Relaxed surfaces of ScS2Cu (P3m1)

Miller indices refer to the conventional cell with roughly a = 3.7 Å, c = 6.1 Å. A slab's termination, or an adsorbate's site, needn't be the most stable one. Unless it was free, the lattice is the bulk crystal's, which may come from another functional.

A (01-11) slab (5 Cu, 10 S and 5 Sc atoms), relaxed in r2SCAN with the first 4 atoms held:
20
Lattice="3.7343 0 0 -1.8672 6.813 0 0 0 27.3582" pbc="T T F"
Cu 1.867 6.745 13.143
S 1.867 1.182 13.693
Sc 0 3.06 13.905
S 1.867 4.756 14.215
S 0 5.054 7.825
Cu 1.867 3.855 8.206
Sc 1.867 6.76 8.438
S 1.867 1.664 8.464
Cu 0 5.091 10.142
S 1.867 6.387 10.867
Sc 1.867 1.509 11.127
S 0 3.18 11.318
Cu 1.867 1.488 16.002
S 0 2.701 16.512
Sc 1.867 4.546 16.833
S 0 6.266 16.934
Cu 0 3.004 18.957
S 1.867 4.336 19.354
Sc 0 6.284 19.42
S 0 0.98 19.955

A (11-20) slab (7 Cu, 14 S and 7 Sc atoms), relaxed in r2SCAN:
28
Lattice="5.9965 0 0 0 6.4681 0 0 0 26.103" pbc="T T F"
S 1.295 1.27 7.316
S 4.58 5.323 7.375
Sc 5.98 3.287 7.757
Cu 3.321 0.618 7.937
Sc 0.04 0.068 9.145
Cu 3.642 4.382 9.227
S 4.405 2.152 9.302
S 1.392 4.37 9.392
S 1.324 1.099 11.168
Cu 3.58 1.071 11.201
Sc 5.988 3.253 11.247
S 4.467 5.404 11.175
Sc 5.993 0.016 13.052
S 4.423 2.173 13.052
S 1.364 4.335 13.052
Cu 3.624 4.355 13.052
S 1.324 1.099 14.935
Cu 3.58 1.071 14.902
Sc 5.988 3.253 14.856
S 4.467 5.404 14.928
S 1.392 4.37 16.711
S 4.405 2.152 16.801
Cu 3.642 4.382 16.876
Sc 0.04 0.068 16.958
Cu 3.321 0.618 18.166
Sc 5.98 3.287 18.346
S 4.58 5.323 18.728
S 1.295 1.27 18.787

A (01-12) slab (7 Cu, 14 S and 7 Sc atoms), relaxed in r2SCAN with the first 12 atoms held:
28
Lattice="3.7343 0 0 0 8.8201 0 0 0 28.7517" pbc="T T F"
S 1.867 6.441 11.847
Sc 0 4.736 12.101
Cu 0 1.528 12.39
S 1.867 2.889 12.507
S 0 8.812 14.046
Sc 1.867 7.107 14.3
Cu 1.867 3.9 14.588
S 0 5.261 14.706
S 1.867 2.364 16.245
Sc 0 0.659 16.498
Cu 0 6.271 16.787
S 1.867 7.633 16.904
S 1.867 1.695 7.442
Sc 0 0.077 7.899
S 1.867 7.048 7.904
Cu 0 6.024 8.573
S 0 4.092 9.637
Sc 1.867 2.392 9.84
Cu 1.867 7.837 10.076
S 0 0.505 10.343
S 0 4.701 18.376
Sc 1.867 2.989 18.694
S 0 1.142 19.134
Cu 1.867 8.544 19.063
Sc 0 5.522 20.704
S 1.867 7.115 20.807
Cu 0 2.529 20.89
S 1.867 3.644 21.359

A (01-13) slab (7 Cu, 14 S and 7 Sc atoms), relaxed in r2SCAN with the first 9 atoms held:
28
Lattice="3.7343 0 0 -1.8672 11.4057 0 0 0 26.5807" pbc="T T F"
Sc 0 5.496 11.428
S 1.867 3.763 12.182
Cu 0 2.404 12.33
S 0 9.871 12.551
Sc 1.867 8.247 13.128
S 0 6.514 13.883
Cu 1.867 5.155 14.03
S 0 1.217 14.251
Sc 0 10.998 14.829
S 1.867 1.606 7.437
Sc 0 0.124 8.218
S 0 9.707 8.594
S 0 4.446 9.175
Cu 1.867 8.83 9.446
Sc 1.867 2.856 9.597
S 0 1.02 10.526
Cu 0 10.938 10.55
S 1.867 7.155 10.882
S 1.867 9.254 15.634
Cu 0 7.82 15.798
S 1.867 3.963 15.913
Sc 0 2.388 16.507
Cu 1.867 10.875 17.127
S 1.867 0.613 17.484
S 0 6.85 17.836
Sc 1.867 5.273 18.031
Cu 1.867 2.407 18.794
S 0 3.569 19.045
